Relaxed surfaces of HfTi2AsC2 (P63/mmc)

Miller indices refer to the conventional cell with roughly a = 3.2 Å, c = 17.1 Å. A slab's termination, or an adsorbate's site, needn't be the most stable one. Unless it was free, the lattice is the bulk crystal's, which may come from another functional.

A (10-10) slab (8 As, 16 C, 8 Hf and 16 Ti atoms), relaxed in r2SCAN with the first 24 atoms held:
48
Lattice="3.2473 0 0 0 17.1267 0 0 0 29.0612" pbc="T T F"
C 1.624 1.386 12.187
C 1.624 7.177 12.187
Ti 1.624 11.022 12.187
Ti 1.624 14.668 12.187
Hf 0 0 13.124
As 0 4.282 13.124
Hf 0 8.563 13.124
As 0 12.845 13.124
Ti 1.624 2.458 14.062
Ti 1.624 6.105 14.062
C 1.624 9.95 14.062
C 1.624 15.74 14.062
C 0 1.386 14.999
C 0 7.177 14.999
Ti 0 11.022 14.999
Ti 0 14.668 14.999
Hf 1.624 0 15.937
As 1.624 4.282 15.937
Hf 1.624 8.563 15.937
As 1.624 12.845 15.937
Ti 0 2.458 16.874
Ti 0 6.105 16.874
C 0 9.95 16.874
C 0 15.74 16.874
As 0 4.282 7.266
Ti 1.624 2.576 8.584
Ti 1.624 5.987 8.584
C 0 1.448 9.388
C 0 7.116 9.388
Hf 1.624 0.052 10.399
As 1.624 4.282 10.37
Hf 1.624 8.511 10.399
C 0 9.936 11.25
C 0 15.754 11.25
Ti 0 2.487 11.311
Ti 0 6.076 11.311
Ti 1.624 11.05 17.75
Ti 1.624 14.64 17.75
C 1.624 1.373 17.812
C 1.624 7.19 17.812
Hf 0 8.616 18.662
As 0 12.845 18.691
Hf 0 17.074 18.662
C 1.624 10.011 19.673
C 1.624 15.679 19.673
Ti 0 11.14 20.477
Ti 0 14.55 20.477
As 1.624 12.845 21.795

A (10-10) slab with AsHf beyond the crystal's formula (8 As, 14 C, 8 Hf and 14 Ti atoms), relaxed in r2SCAN:
44
Lattice="3.2473 0 0 0 17.1267 0 0 0 26.2489" pbc="T T F"
As 0 4.26 7.253
Hf 0 8.318 7.693
C 1.624 9.64 8.406
Ti 1.624 2.651 8.64
Ti 1.624 5.867 8.611
Ti 0 10.803 9.325
C 0 1.551 9.443
C 0 7.006 9.444
As 1.624 12.779 9.917
Hf 1.624 0.172 10.398
Hf 1.624 8.41 10.385
As 1.624 4.268 10.497
C 0 9.856 11.187
C 0 15.883 11.161
Ti 0 6.017 11.44
Ti 0 2.534 11.463
Ti 1.624 14.728 11.928
Ti 1.624 10.999 12.027
C 1.624 1.414 12.277
C 1.624 7.125 12.297
As 0 12.866 12.857
Hf 0 0 13.124
Hf 0 8.563 13.124
As 0 4.26 13.392
C 1.624 10.001 13.952
C 1.624 15.712 13.972
Ti 1.624 6.127 14.222
Ti 1.624 2.399 14.321
Ti 0 11.109 14.809
Ti 0 14.593 14.786
C 0 1.244 15.088
C 0 7.271 15.062
As 1.624 12.859 15.752
Hf 1.624 8.716 15.864
Hf 1.624 16.955 15.851
As 1.624 4.348 16.332
C 0 10.121 16.805
C 0 15.576 16.806
Ti 0 6.323 16.924
Ti 1.624 11.26 17.637
Ti 1.624 14.476 17.609
C 1.624 7.486 17.843
Hf 0 8.808 18.556
As 0 12.867 18.996

A (10-10) slab with As6Ti2 beyond the crystal's formula (22 As, 32 C, 16 Hf and 34 Ti atoms), relaxed in r2SCAN:
104
Lattice="6.4946 0 0 0 17.1267 0 0 0 29.0612" pbc="T T F"
As 0 4.297 7.263
As 3.247 4.296 7.266
As 6.49 12.415 8.3
Ti 1.623 2.65 8.6
Ti 4.87 2.649 8.598
Ti 1.623 5.941 8.607
Ti 4.871 5.938 8.613
C 3.247 1.538 9.423
C 0 1.558 9.419
C 0 7.03 9.434
C 3.247 7.03 9.431
Ti 0.001 14.575 9.552
As 1.785 12.828 9.939
As 4.712 12.824 9.944
Hf 1.645 0.191 10.403
Hf 4.849 0.191 10.403
As 1.624 4.287 10.432
As 4.871 4.285 10.433
Hf 1.623 8.419 10.41
Hf 4.872 8.419 10.41
C -0.001 15.843 11.147
C 0 9.812 11.216
C 3.248 9.8 11.217
C 3.247 15.911 11.234
Ti 0.001 2.551 11.397
Ti 3.247 2.563 11.408
Ti 0.003 6.027 11.402
Ti 3.244 6.029 11.401
Ti 1.625 10.931 12.042
Ti 4.869 10.931 12.042
Ti 4.826 14.745 12.049
Ti 1.667 14.747 12.063
C 4.874 1.434 12.249
C 1.623 7.139 12.242
C 4.871 7.138 12.245
C 1.621 1.436 12.251
As 0 12.828 12.91
As 3.248 12.861 12.902
Hf 0.002 0.039 13.145
Hf 3.244 0.053 13.172
Hf 0 8.519 13.166
Hf 3.247 8.52 13.165
As 3.249 4.283 13.292
As 6.493 4.285 13.287
C 1.624 9.948 13.993
C 4.87 9.947 13.993
C 1.622 15.746 13.984
C 4.872 15.744 13.991
Ti 1.62 2.477 14.196
Ti 4.876 2.471 14.186
Ti 1.623 6.087 14.2
Ti 4.871 6.092 14.19
Ti 0 11.04 14.862
Ti 3.247 11.035 14.871
Ti 0.004 14.65 14.865
Ti 3.243 14.655 14.876
C 0.001 1.381 15.077
C 3.246 1.383 15.07
C 3.248 7.179 15.068
C 6.494 7.179 15.069
As 1.625 12.841 15.775
As 4.869 12.844 15.769
Hf 1.624 8.608 15.895
Hf 4.871 8.607 15.896
Hf 1.621 17.088 15.916
Hf 4.875 17.074 15.889
As 1.624 4.299 16.151
As 4.871 4.266 16.159
C 0 9.988 16.819
C 3.247 9.988 16.816
C 0.003 15.69 16.811
C 3.245 15.693 16.812
Ti 3.292 2.382 17.012
Ti 6.451 2.38 16.998
Ti 3.249 6.196 17.019
Ti 6.493 6.195 17.019
Ti 1.62 11.1 17.66
Ti 4.875 11.098 17.66
Ti 1.623 14.576 17.664
Ti 4.872 14.564 17.654
C 4.871 1.216 17.827
C 1.624 7.315 17.845
C 4.871 7.326 17.844
C 1.624 1.283 17.915
As 0 12.839 18.629
As 3.247 12.842 18.628
Hf 0.001 8.708 18.651
Hf 3.246 8.708 18.651
Hf 3.269 16.936 18.658
Hf 6.473 16.935 18.659
As 3.406 4.302 19.118
As 6.334 4.299 19.122
Ti 1.622 2.552 19.51
C 1.623 10.097 19.628
C 4.871 10.096 19.63
C 1.624 15.569 19.642
C 4.871 15.589 19.638
Ti 3.247 11.189 20.448
Ti 0.001 11.186 20.454
Ti 0.001 14.477 20.462
Ti 3.248 14.478 20.463
As 1.628 4.712 20.761
As 1.623 12.83 21.798
As 4.871 12.83 21.795

A (10-10) slab with Hf2 beyond the crystal's formula (8 As, 16 C, 10 Hf and 16 Ti atoms), relaxed in r2SCAN:
50
Lattice="3.2473 0 0 0 17.1267 0 0 0 26.2489" pbc="T T F"
As 0 4.282 7.203
Hf 0 0.167 7.684
Hf 0 8.396 7.684
C 1.624 9.723 8.424
C 1.624 15.967 8.424
Ti 1.624 2.651 8.569
Ti 1.624 5.912 8.569
C 0 1.504 9.414
C 0 7.059 9.414
Ti 0 10.855 9.35
Ti 0 14.835 9.35
As 1.624 12.845 9.899
Hf 1.624 0.114 10.38
As 1.624 4.282 10.446
Hf 1.624 8.45 10.38
C 0 9.911 11.198
C 0 15.779 11.198
Ti 0 2.51 11.376
Ti 0 6.053 11.376
Ti 1.624 11.012 12.098
Ti 1.624 14.678 12.098
C 1.624 1.423 12.275
C 1.624 7.141 12.275
As 0 12.845 12.945
Hf 0 0 13.124
Hf 0 8.563 13.124
As 0 4.282 13.304
C 1.624 9.986 13.974
C 1.624 15.704 13.974
Ti 1.624 2.449 14.151
Ti 1.624 6.115 14.151
Ti 0 11.074 14.873
Ti 0 14.616 14.873
C 0 1.348 15.051
C 0 7.215 15.051
As 1.624 12.845 15.803
Hf 1.624 8.677 15.869
Hf 1.624 17.013 15.869
As 1.624 4.282 16.35
C 0 10.067 16.835
C 0 15.623 16.835
Ti 0 2.292 16.899
Ti 0 6.272 16.899
Ti 1.624 11.215 17.68
Ti 1.624 14.475 17.68
C 1.624 1.159 17.825
C 1.624 7.404 17.825
Hf 0 8.731 18.565
Hf 0 16.959 18.565
As 0 12.845 19.046
